Relaxed point defects in Ag2ZnSiS4 (I-4)

Each is one defect in a periodic cell, named by the atoms that it adds and removes. Nearby atoms may have rearranged, and its site needn't be the most stable one. Unless it was free, the lattice is the bulk crystal's, which may come from another functional.

One Zn vacancy (Ag12S24Si6Zn5, charge -2), relaxed in r2SCAN:
47
Lattice="-8.5618 2.8539 -5.1006 -2.8539 8.5618 5.1006 2.8539 8.5618 -5.1006" pbc="T T T"
Ag -5.704 11.409 -10.162
Si -2.86 11.368 -7.66
Ag -5.644 8.695 -7.545
Ag -5.762 14.126 -7.543
S -7.247 6.895 -6.446
S -4.225 10.446 -6.411
S -7.226 12.435 -6.374
Ag -3.001 8.662 -5.196
Ag -8.482 14.214 -5.165
Zn -5.7 5.739 -5.114
Zn -0.027 11.422 -5.093
Zn -5.696 17.083 -5.118
Ag -8.516 8.648 -4.989
Ag -2.896 14.154 -4.986
S -6.817 4.183 -3.803
S 1.117 7.256 -3.76
S -6.71 9.899 -3.823
S -1.209 9.895 -3.79
S -4.707 12.915 -3.808
S -4.549 7.218 -3.745
S -6.886 15.639 -3.736
Ag -2.982 11.47 -2.655
Ag -2.843 5.703 -2.555
Si -5.771 8.544 -2.569
Ag -8.415 11.336 -2.646
Si -5.675 14.274 -2.584
Ag -2.871 17.104 -2.55
Si -0.011 8.631 -2.531
Si 0.006 14.249 -2.541
S -4.355 4.01 -1.377
S -1.343 7.397 -1.359
S -10.078 9.718 -1.351
S -7.046 13.156 -1.353
S -1.324 1.705 -1.343
S -7.031 7.325 -1.326
S -4.392 9.66 -1.324
S -1.332 13.097 -1.337
S -4.42 15.464 -1.293
Ag -5.688 11.448 -0.077
Zn -2.848 8.547 -0.006
Zn -2.849 14.31 -0.019
S -4.003 7.005 1.337
S -7.376 10.09 1.283
S -3.979 12.73 1.308
S -1.683 4.367 1.352
S -1.681 10.069 1.358
Si -2.834 11.413 2.545

Ag in place of one S atom (Ag13S23Si6Zn6, charge +2, atomic moments summing to 0.7 μB), loosely relaxed in r2SCAN:
48
Lattice="-8.5618 2.8539 -5.1006 -2.8539 8.5618 5.1006 2.8539 8.5618 -5.1006" pbc="T T T"
Si -2.879 11.402 -7.676
Ag -5.811 8.572 -7.579
Ag -5.735 14.267 -7.534
S -7.248 6.856 -6.404
S -4.112 10.135 -6.437
S -7.266 12.524 -6.409
Zn -5.934 10.94 -5.418
Ag -8.551 2.91 -5.113
Zn -5.723 5.702 -5.09
Ag -2.814 8.485 -4.978
Ag -4.975 13.526 -4.709
S 1.182 7.241 -3.794
S -1.112 9.879 -3.811
S -6.894 4.203 -3.718
S -4.575 7.213 -3.728
S -6.923 9.927 -3.675
S -6.942 15.685 -3.746
Si -0.025 8.514 -2.599
Si -5.707 8.573 -2.553
Ag -2.915 5.629 -2.461
Ag -8.663 11.494 -2.494
Si -5.781 14.378 -2.49
Ag -2.67 11.256 -2.338
S -1.322 1.701 -1.385
S -1.356 7.401 -1.369
S -10.13 9.734 -1.352
S -7.033 13.118 -1.352
S -1.397 13.155 -1.418
S -4.435 3.917 -1.258
S -7.071 7.45 -1.298
S -4.411 9.757 -1.338
S -4.364 15.447 -1.35
Ag -5.356 5.928 -0.329
Ag -0.033 11.501 -0.054
Zn -2.774 2.849 -0.015
Ag -0.013 5.738 -0.004
Zn -2.837 8.611 -0.015
Zn -8.624 8.657 0.009
Ag -5.692 11.476 0.023
Zn -2.854 14.275 0.012
S -1.684 4.378 1.343
S -3.993 7.109 1.348
S -7.406 10.125 1.315
S -1.689 10.146 1.294
S -4.015 12.788 1.354
Si -2.863 5.719 2.508
Si -2.856 11.437 2.527
Ag -5.733 8.596 2.556
